Relaxed surfaces of SbAl2Te2Cs (P-4m2)

Miller indices refer to the conventional cell with roughly a = 4.4 Å, c = 10.7 Å. A slab's termination, or an adsorbate's site, needn't be the most stable one. Unless it was free, the lattice is the bulk crystal's, which may come from another functional.

A (001) slab (4 Al, 2 Cs, 2 Sb and 4 Te atoms), relaxed in r2SCAN+rVV10:
12
Lattice="6.1151 0 0 0 6.1151 0 0 0 27.3246" pbc="T T F"
Cs 0 0 8.596
Te 3.058 0 10.566
Te 0 3.058 10.566
Al 4.55 1.565 12.121
Al 1.565 4.55 12.121
Sb 0 0 13.605
Sb 3.058 3.058 13.719
Al 1.492 1.492 15.204
Al 4.623 4.623 15.204
Te 3.058 0 16.758
Te 0 3.058 16.758
Cs 3.058 3.058 18.729

A (110) slab (10 Al, 5 Cs, 5 Sb and 10 Te atoms), relaxed in r2SCAN+rVV10:
30
Lattice="6.1151 0 0 0 10.9446 0 0 0 31.6677" pbc="T T F"
Cs 2.818 4.998 8.919
Sb 3.061 0.051 9.503
Te 5.883 3.126 9.662
Te 0.315 7.842 9.752
Al 4.606 9.331 10.765
Al 4.426 1.672 11.111
Al 1.594 9.646 11.198
Cs 6.099 5.377 12.631
Sb 6.023 0.125 12.744
Te 3.204 7.995 12.7
Te 3.001 3.161 12.811
Al 1.556 1.601 14.284
Al 4.681 9.484 14.384
Sb 3.014 0 15.834
Cs 3.158 5.472 15.834
Te 0.098 7.844 15.755
Te 0.098 3.101 15.913
Al 4.681 1.461 17.284
Al 1.556 9.344 17.384
Te 3.001 7.783 18.857
Sb 6.023 10.819 18.924
Te 3.204 2.95 18.967
Cs 6.099 5.567 19.036
Al 1.594 1.299 20.47
Al 4.426 9.272 20.556
Al 4.606 1.614 20.903
Te 0.315 3.103 21.915
Te 5.883 7.818 22.005
Sb 3.061 10.894 22.164
Cs 2.818 5.946 22.749

A (114) slab (12 Al, 6 Cs, 6 Sb and 12 Te atoms), relaxed in r2SCAN+rVV10:
36
Lattice="6.1151 0 0 0 16.4122 0 0 0 27.1672" pbc="T T F"
Te 0.253 3.043 8.158
Sb 0.132 7.336 8.17
Cs 0.004 15.636 8.408
Te 5.716 11.674 8.752
Al 5.08 5.142 8.926
Al 4.86 9.36 9.142
Te 3.122 0.623 10.207
Al 1.602 2.772 10.393
Al 1.396 7.108 10.541
Cs 2.8 13.104 10.52
Sb 3.046 4.986 10.588
Te 2.847 9.308 10.785
Te 6.061 14.821 12.249
Al 4.563 0.575 12.432
Sb 0.005 2.725 12.547
Cs 5.991 11.011 12.638
Al 4.561 4.881 12.769
Te 6.063 7.063 12.796
Te 3.005 12.554 14.371
Al 1.504 14.736 14.398
Cs 2.934 8.606 14.53
Sb 3.062 0.479 14.62
Al 1.506 2.63 14.735
Te 3.003 4.796 14.918
Te 5.904 10.309 16.382
Cs 5.858 6.513 16.647
Al 4.453 12.509 16.627
Sb 6.103 14.631 16.579
Al 4.66 0.433 16.774
Te 0.065 2.581 16.96
Al 1.802 10.257 18.025
Al 2.023 14.475 18.241
Te 2.658 7.943 18.415
Cs 3.062 3.98 18.76
Te 3.31 0.162 19.009
Sb 3.19 12.281 18.997

A (001) slab (8 Al, 4 Cs, 4 Sb and 8 Te atoms), relaxed in r2SCAN+rVV10 with the first 14 atoms held:
24
Lattice="6.1151 0 0 0 6.1151 0 0 0 38.2691" pbc="T T F"
Sb 0 0 13.662
Sb 3.058 3.058 13.662
Al 1.529 1.529 15.215
Al 4.586 4.586 15.215
Te 3.058 0 16.796
Te 0 3.058 16.796
Cs 0 0 19.135
Cs 3.058 3.058 19.135
Te 3.058 0 21.473
Te 0 3.058 21.473
Al 4.586 1.529 23.054
Al 1.529 4.586 23.054
Sb 0 0 24.607
Sb 3.058 3.058 24.607
Cs 0 0 8.599
Te 3.058 0 10.568
Te 0 3.058 10.568
Al 4.574 1.542 12.122
Al 1.542 4.574 12.122
Al 1.516 1.516 26.147
Al 4.599 4.599 26.147
Te 3.058 0 27.701
Te 0 3.058 27.701
Cs 3.058 3.058 29.671
